Relaxed structures from a DFT study of interstitial H in amorphous In-Ga-Zn oxide (In:Ga:Zn = 10:1:1)

They can include metastable forms and reference structures, such as a clean host or a free molecule. Learned potentials proposed many of the starting structures, and made any amorphous part.

A periodic cell (Ga6HIn60O105Zn6, charge +1), relaxed in r2SCAN:
178
Lattice="13.2396 0 0 0 13.2396 0 0 0 13.2396" pbc="T T T"
O 9.725 10.247 0.043
O 9.359 1.634 0.447
In 8.43 3.539 0.443
O 4.993 7.832 0.449
In 6.258 9.643 0.442
O 0.998 3.433 0.532
Zn 9.142 12.093 0.465
In 0.819 7.926 0.555
In 2.131 11.419 0.631
O 7.068 11.67 0.647
O 6.146 1.004 0.692
O 11.373 12.541 0.711
O 3.43 2.737 1.006
O 8.015 5.828 0.977
In 5.993 5.968 1.021
O 1.526 0.333 1.149
O 2.492 6.699 1.094
In 11.128 5.555 1.249
O 6.439 3.724 1.331
In 9.437 8.517 1.338
O 3.892 12.354 1.335
O 2.275 9.428 1.455
O 0.227 11.041 1.526
In 3.141 4.759 1.623
O 12.001 1.713 1.701
O 7.488 8.726 1.944
In 12.922 13.029 2.119
O 9.676 3.913 2.164
O 5.03 10.074 2.244
In 3.78 8.128 2.324
In 7.039 13.224 2.306
In 2.995 1.301 2.429
In 0.105 3.254 2.376
O 9.083 12.661 2.447
In 9.899 1.735 2.509
O 0.007 7.832 2.547
O 10.648 9.719 2.543
O 4.735 5.879 2.726
O 10.21 6.887 2.656
O 12.211 4.833 3.014
Ga 4.284 11.65 3.044
Ga 6.414 3.038 3.073
H 7.659 7.677 3.144
O 7.787 1.799 3.196
O 1.799 4.696 3.206
In 1.004 9.737 3.178
In 8.808 5.395 3.332
O 4.8 2.284 3.457
Zn 6.384 9.465 3.481
O 1.322 2.061 3.609
In 9.504 10.995 3.632
In 11.533 8.229 3.775
O 2.837 10.723 3.946
O 5.84 12.443 3.875
O 3.335 13.2 3.881
In 0.915 6.466 3.993
O 7.701 7.099 3.969
O 2.293 8.052 4.045
O 0.164 12.751 4.117
O 6.992 4.427 4.233
O 5.003 8.219 4.163
O 10.85 1.544 4.323
In 5.638 6.226 4.649
O 7.829 10.091 4.553
O 12.833 9.778 4.671
In 4.872 0.975 5.073
In 1.92 3.579 5.054
O 12.309 6.717 5.096
In 12.818 1.239 5.168
In 11.645 4.715 5.208
O 9.577 4.78 5.222
In 1.989 12.273 5.232
O 10.435 11.769 5.275
O 10.329 8.777 5.44
In 3.49 9.213 5.388
O 13.069 3.27 5.578
In 9.812 0.463 5.729
O 1.558 5.505 5.843
In 8.386 8.18 5.821
In 7.988 3.618 6.029
O 7.864 13.134 5.993
O 4.598 5.094 6.128
In 7.007 11.319 6.116
O 3.241 2.456 6.164
O 6.248 2.244 6.272
O 5.16 10.326 6.271
In 11.535 10.359 6.274
O 6.583 7.167 6.375
O 3.774 13.108 6.458
O 0.928 0.288 6.629
O 2.419 10.677 6.655
O 11.572 0.672 6.932
Zn 11.57 7.419 6.854
O 9.11 2.11 6.971
In 3.046 6.118 7.091
O 3.772 8.002 7.121
O 7.695 9.664 7.253
In 4.819 3.356 7.385
O 11.54 5.449 7.442
O 12.623 8.998 7.479
O 9.589 7.429 7.606
In 5.696 8.764 7.671
In 7.348 0.917 7.813
In 2.515 1.059 7.808
Zn 1.193 9.866 7.843
In 4.17 11.557 7.787
O 7.756 4.667 7.903
Zn 6.414 6.053 7.955
O 6.308 12.282 8.092
Ga 12.878 13.171 8.094
O 10.525 10.698 8.335
In 9.626 5.518 8.511
In 10.586 1.956 8.555
In 13.111 4.812 8.618
O 0.119 11.415 8.662
O 12.626 2.829 8.777
O 1.861 5.597 8.801
In 9.002 9.122 8.795
O 3.406 2.631 8.861
O 5.005 4.979 8.899
O 6.178 2.189 9.026
O 6.974 7.738 9.048
O 4.904 10.094 9.24
O 3.553 12.957 9.216
O 0.958 0.673 9.294
O 8.843 0.618 9.36
O 2.068 9.256 9.44
O 11.63 0.375 9.547
O 9.845 3.627 9.546
In 12.11 9.678 9.516
O 12.883 7.747 9.944
In 10.155 12.142 9.963
In 6.372 11.379 10.055
In 4.581 1.235 10.212
In 6.561 3.935 10.168
In 3.151 4.261 10.195
In 1.655 7.388 10.231
O 8.334 10.735 10.18
Ga 13.181 1.933 10.363
O 10.318 8.807 10.447
O 9.982 6.061 10.538
O 12.449 5.122 10.625
In 0.678 12.201 10.654
In 6.171 7.533 10.909
O 4.189 7.609 10.911
O 1.461 3.012 11.031
Ga 10.801 4.212 11.029
In 3.433 9.752 10.979
O 12.026 11.192 11.077
O 6.259 13.221 11.067
O 4.757 3.247 11.161
O 6.952 5.64 11.298
In 8.109 1.002 11.37
O 11.748 2.629 11.516
O 2.261 5.694 11.48
In 11.616 7.283 11.519
Zn 9.003 9.611 11.66
O 2.165 11.31 11.799
O 0.185 0.657 11.883
O 7.43 2.874 11.857
O 9.628 12.947 11.889
O 5.196 10.628 11.973
O 2.171 8.273 12.145
O 3.805 0.894 12.169
In 0.535 4.617 12.173
In 8.695 6.3 12.211
O 7.547 8.389 12.217
Ga 3.488 6.882 12.611
O 10.067 4.552 12.732
O 12.555 8.836 12.725
In 11.306 1.076 12.833
In 1.899 1.691 12.76
In 5.245 12.623 12.939
In 5.211 2.701 13.121
O 4.402 5.206 13.144
O 12.762 6.115 13.228
O 10.254 7.259 13.165
In 11.846 10.657 13.209

A periodic cell (Ga6HIn60O105Zn6, charge +1), relaxed in HSE06:
178
Lattice="13.2396 0 0 0 13.2396 0 0 0 13.2396" pbc="T T T"
O 9.735 10.247 0.044
In 8.421 3.523 0.438
In 6.253 9.645 0.45
Zn 9.128 12.092 0.447
O 9.366 1.635 0.492
O 0.925 3.378 0.485
O 4.993 7.844 0.506
In 0.817 7.925 0.568
In 2.112 11.418 0.611
O 7.048 11.669 0.627
O 6.091 0.99 0.702
O 11.394 12.551 0.684
O 7.998 5.809 0.936
O 3.4 2.781 1.032
In 5.999 5.982 1.042
O 2.505 6.717 1.122
O 1.534 0.346 1.151
In 11.116 5.545 1.233
O 6.435 3.707 1.324
In 9.438 8.515 1.334
O 3.872 12.307 1.296
O 2.256 9.442 1.457
O 0.226 11.06 1.526
O 11.994 1.704 1.72
In 3.191 4.799 1.68
O 7.499 8.731 1.939
In 12.93 13.041 2.106
O 9.638 3.913 2.161
In 0.102 3.255 2.348
In 3.774 8.184 2.324
O 5.041 10.083 2.26
In 7.041 13.232 2.28
In 2.969 1.34 2.44
O 9.058 12.63 2.434
In 9.894 1.758 2.53
O 10.212 6.871 2.64
O 0.02 7.839 2.556
O 10.601 9.693 2.582
O 4.784 5.835 2.757
O 12.174 4.793 2.977
Ga 4.276 11.666 3.017
Ga 6.42 3.046 3.075
O 7.777 1.791 3.183
O 1.783 4.72 3.195
H 7.688 7.665 3.161
In 0.997 9.755 3.176
In 8.827 5.387 3.351
O 4.803 2.306 3.478
Zn 6.395 9.446 3.486
O 1.318 2.097 3.595
In 9.476 10.998 3.631
In 11.533 8.213 3.764
O 5.825 12.479 3.828
O 2.836 10.744 3.945
O 3.334 13.218 3.854
In 0.95 6.5 3.993
O 7.725 7.089 3.976
O 2.297 8.093 4.044
O 0.183 12.781 4.103
O 4.994 8.208 4.153
O 10.833 1.477 4.323
O 7.016 4.417 4.251
O 12.811 9.778 4.646
O 7.831 10.083 4.58
In 5.651 6.233 4.667
In 4.909 0.954 5.04
In 1.89 3.591 5.047
O 12.335 6.705 5.069
In 12.804 1.234 5.169
O 9.611 4.739 5.203
In 11.664 4.724 5.174
In 2.007 12.3 5.223
O 10.395 11.724 5.299
In 3.504 9.24 5.381
O 10.351 8.707 5.467
O 13.053 3.265 5.553
In 9.813 0.43 5.75
O 1.589 5.522 5.813
In 8.393 8.175 5.847
In 8.012 3.61 6.034
O 7.862 13.121 6.002
O 3.194 2.509 6.195
O 4.625 5.131 6.174
In 7.045 11.299 6.164
O 6.237 2.241 6.297
O 5.18 10.336 6.274
In 11.531 10.326 6.256
O 6.588 7.189 6.368
O 3.788 13.141 6.432
O 0.938 0.293 6.623
O 2.437 10.702 6.651
Zn 11.576 7.418 6.842
O 11.582 0.658 6.921
O 9.113 2.089 6.967
In 3.037 6.132 7.088
O 3.773 8.006 7.089
O 7.704 9.65 7.276
In 4.805 3.361 7.375
O 11.562 5.472 7.45
O 12.627 9.013 7.481
O 9.578 7.436 7.641
In 5.68 8.768 7.671
In 7.34 0.921 7.809
In 2.517 1.076 7.798
O 7.804 4.694 7.847
In 4.192 11.589 7.764
Zn 6.427 6.036 7.942
Zn 1.223 9.885 7.863
O 6.322 12.281 8.099
Ga 12.89 13.169 8.091
O 10.526 10.7 8.35
In 10.594 1.953 8.548
In 9.646 5.525 8.52
In 13.101 4.801 8.635
O 0.131 11.414 8.679
O 12.632 2.823 8.771
O 1.851 5.593 8.789
In 9.019 9.138 8.803
O 3.432 2.621 8.872
O 5.024 4.94 8.915
O 6.918 7.729 9.034
O 6.207 2.167 9.075
O 4.895 10.119 9.223
O 3.57 12.987 9.177
O 8.848 0.604 9.332
O 0.959 0.673 9.286
O 2.104 9.203 9.432
O 11.624 0.363 9.521
O 9.889 3.638 9.521
In 12.101 9.683 9.509
O 12.882 7.776 9.988
In 10.158 12.147 9.968
In 6.365 11.365 10.056
In 4.577 1.232 10.221
In 6.52 3.916 10.21
In 3.146 4.243 10.192
O 8.324 10.732 10.184
In 1.639 7.377 10.251
Ga 13.181 1.933 10.361
O 10.316 8.812 10.451
O 12.469 5.102 10.634
O 10.007 6.054 10.55
In 0.662 12.209 10.654
In 6.184 7.518 10.903
O 1.457 3.017 11.023
Ga 10.814 4.206 11.03
O 4.216 7.64 10.973
In 3.432 9.742 10.975
O 12.022 11.189 11.07
O 6.24 13.201 11.065
O 4.741 3.242 11.201
O 6.986 5.64 11.248
In 8.081 0.996 11.294
O 11.717 2.591 11.493
O 2.28 5.689 11.467
In 11.609 7.306 11.541
Zn 8.991 9.602 11.667
O 7.459 2.855 11.847
O 2.137 11.289 11.784
O 0.19 0.656 11.868
O 9.598 12.974 11.876
O 5.182 10.622 11.969
O 3.787 0.9 12.17
In 0.559 4.634 12.176
In 8.702 6.276 12.203
O 2.156 8.251 12.154
O 7.531 8.384 12.217
Ga 3.494 6.894 12.635
O 10.071 4.537 12.736
In 1.88 1.684 12.751
O 12.538 8.837 12.775
In 11.278 1.096 12.853
In 5.231 12.611 12.933
In 5.172 2.685 13.156
O 4.408 5.239 13.174
O 12.76 6.115 13.225
O 10.236 7.255 13.162
In 11.844 10.671 13.191

A periodic cell (Ga6HIn60O105Zn6, charge -1), relaxed in r2SCAN:
178
Lattice="13.2396 0 0 0 13.2396 0 0 0 13.2396" pbc="T T T"
O 4.371 5.158 0.025
O 10.225 7.159 0.038
O 12.75 6.08 0.075
O 9.805 10.281 0.086
In 8.412 3.381 0.375
O 0.828 3.293 0.491
O 5.01 7.828 0.508
In 6.259 9.684 0.474
Zn 9.196 12.132 0.508
O 9.397 1.581 0.616
In 0.848 7.894 0.631
O 7.096 11.777 0.613
In 2.164 11.398 0.672
O 11.423 12.539 0.734
O 6.048 1.083 0.788
In 6.081 5.989 1.005
O 3.338 2.788 1.054
O 1.555 0.304 1.164
O 2.518 6.704 1.16
O 6.512 3.766 1.292
In 11.094 5.508 1.327
O 3.949 12.281 1.344
In 9.529 8.558 1.395
O 2.304 9.418 1.499
H 7.777 6.201 1.628
O 0.256 11.028 1.567
O 12.002 1.705 1.79
In 3.229 4.814 1.785
O 7.61 8.936 1.846
O 9.504 4.063 2.104
In 12.94 13.02 2.152
In 7.076 0.006 2.309
O 5.13 10.003 2.338
In 3.019 1.291 2.437
In 0.146 3.245 2.41
In 3.844 8.139 2.382
O 9.093 12.646 2.496
In 9.927 1.884 2.621
O 0.049 7.813 2.629
O 10.723 9.721 2.642
O 10.236 6.914 2.721
O 4.804 5.89 2.777
Ga 6.414 3.055 3.026
O 12.121 4.711 3.033
Ga 4.365 11.58 3.066
O 1.749 4.709 3.236
In 1.042 9.73 3.231
O 7.797 1.828 3.261
O 4.798 2.313 3.445
In 8.741 5.556 3.442
Zn 6.605 9.043 3.486
O 1.363 2.059 3.646
In 9.467 10.97 3.648
In 11.575 8.207 3.868
O 5.872 12.47 3.888
O 3.364 13.174 3.866
O 2.895 10.706 3.988
In 1.002 6.504 4.128
O 2.34 8.082 4.088
O 0.19 12.751 4.14
O 6.987 4.394 4.193
O 7.664 7.127 4.283
O 5.015 8.18 4.263
O 10.853 1.53 4.402
O 7.85 10.062 4.577
In 5.739 6.236 4.737
O 12.895 9.747 4.753
In 4.896 0.943 5.042
In 1.948 3.588 5.095
O 9.639 4.589 5.076
In 12.841 1.242 5.196
In 11.659 4.689 5.235
O 12.382 6.664 5.158
In 2.022 12.262 5.245
O 10.48 11.695 5.287
In 3.528 9.19 5.477
O 13.113 3.273 5.622
O 10.404 8.648 5.593
In 9.845 0.361 5.778
In 8.035 3.416 5.816
O 1.749 5.513 5.892
In 8.368 8.162 5.971
O 7.881 13.073 6.014
O 4.742 5.054 6.135
In 6.984 11.276 6.088
O 3.258 2.461 6.193
O 6.231 2.114 6.274
In 11.559 10.309 6.34
O 5.147 10.324 6.37
O 3.766 13.119 6.45
O 0.944 0.286 6.636
O 6.48 7.279 6.704
O 2.405 10.68 6.683
Zn 11.473 7.391 6.941
O 11.599 0.655 6.95
O 9.119 2.019 6.956
In 3.193 6.044 7.264
O 3.701 8.019 7.252
O 7.766 9.735 7.266
In 4.862 3.3 7.401
O 7.751 4.603 7.447
O 11.39 5.451 7.474
O 12.638 8.949 7.553
In 7.327 0.876 7.821
In 2.504 1.082 7.812
O 9.466 7.465 7.781
In 4.157 11.626 7.825
Zn 6.292 5.792 7.867
In 5.646 8.82 7.854
Zn 1.224 9.829 7.878
Ga 12.886 13.165 8.107
O 6.303 12.245 8.168
O 10.584 10.706 8.398
In 10.543 1.985 8.561
In 9.316 5.514 8.563
In 12.967 4.904 8.684
O 0.147 11.426 8.681
O 12.526 2.892 8.824
O 4.565 5.075 8.753
O 3.434 2.589 8.895
O 1.716 5.609 8.858
In 8.976 9.244 8.907
O 6.229 2.285 9.059
O 3.502 13.026 9.237
O 8.876 0.589 9.308
O 0.934 0.719 9.29
O 4.646 10.209 9.296
O 11.643 0.42 9.564
O 9.702 3.626 9.586
O 6.904 8.817 9.573
O 1.939 9.259 9.563
In 12.146 9.64 9.572
O 7.232 5.861 9.663
O 12.855 7.682 10.011
In 10.251 12.156 10.032
In 6.394 11.141 10.088
In 4.62 1.256 10.213
In 3.077 4.249 10.169
In 1.634 7.347 10.277
O 8.465 10.941 10.348
Ga 13.114 1.932 10.37
In 6.636 4.002 10.38
O 10.346 8.836 10.548
O 10.028 6.069 10.552
In 0.753 12.213 10.644
O 12.405 5.094 10.723
In 6.29 7.354 10.92
O 1.424 3.009 11.028
Ga 10.74 4.197 11.031
O 4.283 7.54 10.98
In 3.431 9.704 11.034
O 6.212 13.134 11.026
O 12.11 11.189 11.108
In 8.066 0.863 11.233
O 4.782 3.341 11.161
O 11.666 2.606 11.53
O 2.263 5.672 11.539
In 11.617 7.266 11.604
Zn 8.986 9.636 11.736
O 7.451 2.72 11.842
O 2.201 11.319 11.839
O 0.178 0.65 11.881
O 9.69 13.043 11.934
O 5.22 10.602 12.03
In 8.737 6.341 12.133
O 3.828 0.983 12.188
In 0.537 4.612 12.221
O 6.865 5.54 12.232
O 2.205 8.238 12.189
O 7.653 8.297 12.273
O 9.938 4.535 12.723
Ga 3.529 6.848 12.663
In 1.868 1.675 12.761
O 12.552 8.79 12.827
In 11.308 1.094 12.903
In 5.27 12.666 12.946
In 5.113 2.787 13.158
In 11.911 10.665 13.223

A periodic cell (Ga6HIn60O105Zn6, charge -1), relaxed in HSE06:
178
Lattice="13.2396 0 0 0 13.2396 0 0 0 13.2396" pbc="T T T"
O 4.36 5.179 0.038
O 12.738 6.08 0.066
O 10.209 7.16 0.052
O 9.814 10.265 0.095
In 8.406 3.375 0.363
O 0.839 3.306 0.475
O 5.007 7.832 0.544
In 6.236 9.686 0.479
Zn 9.182 12.104 0.498
O 9.415 1.602 0.644
In 0.852 7.9 0.64
O 7.067 11.766 0.585
O 6.049 1.075 0.743
In 2.149 11.395 0.653
O 11.45 12.55 0.718
In 6.072 5.986 1.007
O 3.344 2.811 1.086
O 1.569 0.326 1.169
O 2.523 6.722 1.175
O 6.511 3.75 1.279
In 11.084 5.51 1.32
O 3.936 12.242 1.302
In 9.513 8.55 1.41
O 2.288 9.43 1.503
H 7.766 6.202 1.62
O 0.263 11.05 1.572
O 12.012 1.713 1.79
In 3.234 4.838 1.801
O 7.598 8.936 1.834
O 9.48 4.078 2.092
In 12.954 13.04 2.141
In 7.086 0.014 2.264
O 5.124 10.008 2.343
In 0.155 3.255 2.385
In 3.836 8.17 2.38
In 3 1.328 2.462
O 9.061 12.583 2.467
In 9.945 1.955 2.63
O 0.064 7.821 2.639
O 10.237 6.9 2.723
O 10.682 9.693 2.674
O 4.825 5.851 2.791
Ga 6.431 3.055 3.023
O 12.087 4.667 3.001
Ga 4.355 11.595 3.035
O 7.809 1.819 3.217
O 1.736 4.735 3.233
In 1.04 9.745 3.235
O 4.826 2.299 3.457
In 8.75 5.546 3.455
Zn 6.603 9.062 3.486
O 1.365 2.098 3.636
In 9.448 10.964 3.657
O 5.868 12.496 3.818
O 3.369 13.184 3.845
In 11.582 8.194 3.861
O 2.895 10.724 3.989
In 1.039 6.533 4.135
O 2.348 8.118 4.09
O 0.215 12.788 4.128
O 7.01 4.374 4.203
O 5.014 8.17 4.247
O 7.681 7.1 4.311
O 10.844 1.467 4.383
O 7.846 10.058 4.597
In 5.751 6.239 4.731
O 12.873 9.753 4.733
In 4.958 0.902 5.007
O 9.665 4.531 5.043
In 1.913 3.601 5.095
O 12.41 6.649 5.133
In 12.826 1.233 5.206
In 11.67 4.699 5.206
In 2.043 12.286 5.241
O 10.439 11.666 5.315
In 3.55 9.211 5.47
O 13.092 3.267 5.604
O 10.414 8.601 5.6
In 9.839 0.347 5.786
In 8.045 3.424 5.838
O 1.807 5.53 5.869
In 8.376 8.142 5.993
O 7.872 13.073 6.016
In 7.034 11.257 6.142
O 3.197 2.516 6.24
O 4.823 5.083 6.19
O 6.22 2.115 6.284
In 11.54 10.279 6.327
O 5.175 10.333 6.373
O 3.787 13.151 6.426
O 0.948 0.282 6.639
O 6.493 7.302 6.717
O 2.426 10.701 6.679
O 11.601 0.638 6.943
Zn 11.492 7.384 6.946
O 9.118 2.005 6.958
O 3.723 8.013 7.218
In 3.204 6.047 7.277
O 7.802 9.721 7.278
In 4.83 3.286 7.402
O 7.809 4.637 7.434
O 11.418 5.46 7.473
O 12.635 8.968 7.557
In 7.318 0.884 7.821
In 2.499 1.089 7.811
Zn 6.293 5.765 7.828
O 9.472 7.464 7.806
In 4.183 11.65 7.801
In 5.64 8.823 7.854
Zn 1.244 9.851 7.895
Ga 12.887 13.158 8.113
O 6.325 12.243 8.169
O 10.571 10.703 8.415
In 10.541 1.975 8.566
In 9.332 5.525 8.584
In 12.961 4.87 8.69
O 0.15 11.421 8.706
O 12.528 2.868 8.823
O 4.519 5.061 8.754
O 1.686 5.612 8.85
O 3.429 2.576 8.918
In 8.972 9.235 8.926
O 6.218 2.29 9.061
O 3.528 13.047 9.197
O 8.863 0.592 9.306
O 0.928 0.707 9.295
O 4.652 10.23 9.281
O 11.624 0.399 9.549
O 1.998 9.196 9.533
O 9.754 3.641 9.566
O 6.894 8.811 9.564
In 12.12 9.652 9.567
O 7.191 5.832 9.656
In 10.23 12.156 10.038
O 12.848 7.732 10.066
In 6.386 11.137 10.09
In 4.608 1.26 10.217
In 3.069 4.242 10.168
In 1.608 7.334 10.287
Ga 13.118 1.931 10.377
In 6.617 3.995 10.4
O 8.45 10.938 10.357
O 10.021 6.071 10.577
O 10.336 8.838 10.554
O 12.408 5.085 10.718
In 0.721 12.215 10.66
In 6.303 7.343 10.907
O 1.416 3.014 11.032
Ga 10.748 4.196 11.041
O 4.311 7.56 11.02
In 3.433 9.689 11.017
O 6.194 13.132 11.019
O 12.094 11.185 11.115
In 8.042 0.852 11.216
O 4.782 3.338 11.185
O 11.656 2.587 11.53
O 2.265 5.669 11.525
In 11.602 7.293 11.631
Zn 8.976 9.628 11.746
O 7.506 2.725 11.808
O 2.17 11.294 11.824
O 0.184 0.653 11.879
O 9.662 13.052 11.936
O 5.207 10.593 12.02
O 3.808 0.99 12.184
In 0.542 4.626 12.214
O 6.871 5.538 12.237
In 8.734 6.332 12.152
O 2.197 8.225 12.187
O 7.65 8.278 12.26
O 9.941 4.531 12.73
Ga 3.533 6.86 12.672
In 1.858 1.678 12.762
In 11.284 1.1 12.913
O 12.539 8.794 12.878
In 5.256 12.659 12.931
In 5.089 2.777 13.176
In 11.907 10.673 13.225

A periodic cell (Ga6In60O105Zn6), relaxed in r2SCAN:
177
Lattice="13.2396 0 0 0 13.2396 0 0 0 13.2396" pbc="T T T"
O 9.718 10.278 0.013
In 8.426 3.621 0.437
O 4.957 7.886 0.391
In 6.212 9.732 0.409
Zn 9.133 12.121 0.437
O 9.359 1.711 0.454
O 0.911 3.38 0.473
In 0.822 7.942 0.542
In 2.135 11.436 0.621
O 7.053 11.758 0.609
O 6.061 1.074 0.736
O 11.385 12.571 0.682
O 8.028 5.845 0.857
O 3.406 2.799 0.982
In 6.035 6.098 1.026
O 1.55 0.344 1.133
O 2.502 6.714 1.082
In 11.108 5.576 1.234
O 6.443 3.787 1.347
In 9.414 8.518 1.322
O 3.921 12.305 1.322
O 2.273 9.446 1.442
O 0.225 11.065 1.513
O 11.991 1.739 1.709
In 3.226 4.815 1.655
O 7.445 8.699 1.706
In 12.928 13.058 2.092
O 9.626 4.007 2.196
In 7.036 0.015 2.288
In 3.785 8.171 2.327
O 5.097 10.031 2.289
In 3.022 1.329 2.402
In 0.125 3.278 2.359
O 9.082 12.694 2.408
In 9.887 1.819 2.511
O 13.237 7.861 2.525
O 10.638 9.74 2.505
O 10.214 6.925 2.634
O 4.775 5.937 2.712
O 12.224 4.856 2.986
Ga 4.34 11.609 3.039
Ga 6.418 3.06 3.062
O 7.782 1.812 3.198
O 1.814 4.727 3.178
In 0.999 9.759 3.164
O 4.789 2.326 3.447
In 8.761 5.529 3.376
Zn 6.561 9.049 3.394
O 1.351 2.089 3.583
In 9.491 11.023 3.586
In 11.521 8.266 3.757
O 3.36 13.205 3.838
O 2.844 10.737 3.926
O 5.861 12.47 3.892
In 0.899 6.487 3.966
O 2.266 8.079 4.031
O 7.632 7.125 4.074
O 0.172 12.787 4.09
O 4.961 8.199 4.195
O 10.837 1.589 4.322
O 6.985 4.41 4.253
O 7.831 10.088 4.454
O 12.82 9.812 4.648
In 5.689 6.241 4.674
In 4.867 0.992 5.049
In 1.936 3.614 5.031
In 12.813 1.263 5.148
O 12.296 6.737 5.064
In 11.64 4.732 5.176
O 9.581 4.8 5.229
O 10.45 11.795 5.219
In 2.001 12.304 5.198
In 3.476 9.231 5.379
O 13.075 3.293 5.536
O 10.336 8.775 5.451
In 9.804 0.472 5.705
O 1.533 5.531 5.827
In 8.362 8.149 5.788
In 7.99 3.629 6.018
O 4.522 5.076 6.044
In 6.968 11.312 5.964
O 7.871 13.116 5.987
O 3.224 2.463 6.145
O 6.236 2.244 6.265
O 5.129 10.358 6.255
In 11.514 10.381 6.256
O 3.759 13.131 6.431
O 6.494 7.193 6.461
O 0.921 0.306 6.605
O 2.402 10.713 6.634
Zn 11.536 7.448 6.814
O 11.566 0.69 6.907
O 9.097 2.114 6.955
In 3.045 6.152 7.053
O 3.711 8.054 7.143
O 7.687 9.693 7.174
In 4.807 3.387 7.342
O 11.544 5.479 7.423
O 12.615 9.019 7.457
O 9.558 7.437 7.591
In 5.678 8.806 7.655
In 7.332 0.908 7.788
In 2.504 1.082 7.787
Zn 1.184 9.888 7.82
In 4.166 11.59 7.769
O 7.75 4.678 7.9
Zn 6.448 6.1 8.029
O 6.284 12.3 8.076
Ga 12.871 13.187 8.069
O 10.513 10.724 8.306
In 10.579 1.973 8.534
In 9.632 5.529 8.486
In 13.112 4.842 8.6
O 0.107 11.435 8.646
O 12.622 2.855 8.747
O 3.409 2.653 8.834
O 1.864 5.625 8.782
In 8.967 9.156 8.752
O 4.99 4.998 8.858
O 6.183 2.196 9.016
O 6.989 7.832 9.053
O 4.886 10.127 9.231
O 3.543 12.99 9.198
O 8.836 0.639 9.34
O 0.948 0.693 9.271
O 2.039 9.301 9.438
O 11.622 0.39 9.518
O 9.845 3.643 9.53
In 12.094 9.691 9.487
O 12.89 7.763 9.926
In 6.365 11.416 10.034
In 10.147 12.164 9.953
In 6.562 3.944 10.131
In 4.573 1.267 10.195
In 3.148 4.288 10.16
In 1.669 7.413 10.211
O 8.332 10.778 10.158
Ga 13.176 1.957 10.339
O 10.307 8.822 10.403
O 10.018 6.075 10.506
O 12.467 5.131 10.612
In 0.656 12.217 10.637
O 4.164 7.627 10.863
In 6.146 7.568 10.887
O 1.458 3.038 10.995
Ga 10.811 4.234 11.011
In 3.42 9.786 10.959
O 6.254 0.022 11.057
O 4.75 3.279 11.14
O 12.001 11.209 11.054
O 6.984 5.678 11.168
In 8.104 1.052 11.334
O 11.725 2.628 11.471
O 2.278 5.712 11.471
In 11.631 7.309 11.506
Zn 9.005 9.63 11.629
O 2.147 11.334 11.787
O 0.177 0.676 11.86
O 7.415 2.911 11.857
O 5.182 10.679 11.947
O 9.618 13.003 11.88
O 3.78 0.918 12.142
In 8.7 6.362 12.133
O 2.172 8.293 12.131
O 7.56 8.397 12.133
In 0.551 4.646 12.164
Ga 3.495 6.907 12.599
In 1.886 1.706 12.732
O 10.094 4.577 12.716
O 12.573 8.869 12.699
In 11.291 1.121 12.835
In 5.229 12.695 12.923
In 5.213 2.805 13.118
O 4.463 5.248 13.144
O 10.263 7.289 13.134
O 12.77 6.14 13.219
In 11.835 10.675 13.198
